Relaxed point defects in AgI2K2HF2 (C2221)

Each is one defect in a periodic cell, named by the atoms that it adds and removes. Nearby atoms may have rearranged, and its site needn't be the most stable one. Unless it was free, the lattice is the bulk crystal's, which may come from another functional.

One H vacancy (Ag8F16H7I16K16, charge -1), relaxed in r2SCAN+rVV10:
63
Lattice="11.8397 0 0 2.9599 -10.9259 5.9197 -2.9599 -10.9259 -5.9197" pbc="T T T"
Ag -1.407 -10.941 -5.894
Ag 4.398 -10.935 -5.908
I 5.893 -12.848 -4.471
I 0.032 -12.843 -4.393
I 8.879 -9.1 -4.439
I 2.958 -9.013 -4.437
Ag 1.529 -10.934 -2.963
Ag 7.328 -10.941 -2.989
F 9.551 -16.398 -2.426
F 3.792 -16.391 -2.336
F 6.694 -5.466 -2.275
F 0.971 -5.472 -2.153
H 8.766 -16.379 -1.583
K 8.966 -7.054 -1.582
K 8.951 -3.872 -1.585
K 5.886 -18.026 -1.494
H 2.959 -16.406 -1.488
K 5.886 -14.749 -1.487
I 2.958 -12.823 -1.457
I 8.843 -12.796 -1.507
I 0.043 -9.073 -1.47
I 5.92 -9.008 -1.495
K 2.995 -7.102 -1.468
H 5.92 -5.471 -1.475
K 2.997 -3.823 -1.474
K -0.083 -17.978 -1.378
K -0.07 -14.797 -1.38
H 0.113 -5.473 -1.38
F 7.909 -16.397 -0.809
F 2.183 -16.403 -0.69
F 5.085 -5.472 -0.628
F 11.172 -5.484 -0.533
Ag 4.453 -10.91 -0.002
Ag 10.328 -10.924 -0.013
F 10.614 -16.375 0.263
F 8.041 -5.456 0.608
F 5.086 -16.378 0.682
F 2.201 -5.454 0.701
K 8.961 -17.977 1.389
K 8.954 -14.789 1.391
H 8.852 -5.453 1.439
H 5.921 -16.376 1.475
I 5.919 -12.815 1.482
I 11.845 -12.757 1.484
I 2.988 -9.021 1.516
I 8.847 -9.021 1.459
K 5.92 -7.082 1.481
K 11.841 -7.13 1.483
H 2.992 -5.445 1.518
K 5.921 -3.831 1.476
K 11.843 -3.823 1.481
K 2.877 -17.979 1.571
K 2.888 -14.796 1.569
F 6.753 -16.374 2.271
F 9.643 -5.452 2.254
F 3.803 -5.445 2.348
F 13.068 -16.379 2.697
Ag 1.518 -10.933 2.98
Ag 7.382 -10.914 2.959
I 8.886 -12.821 4.4
I 11.808 -9.08 4.419
I 5.928 -9.015 4.45
I 2.991 -12.802 4.463
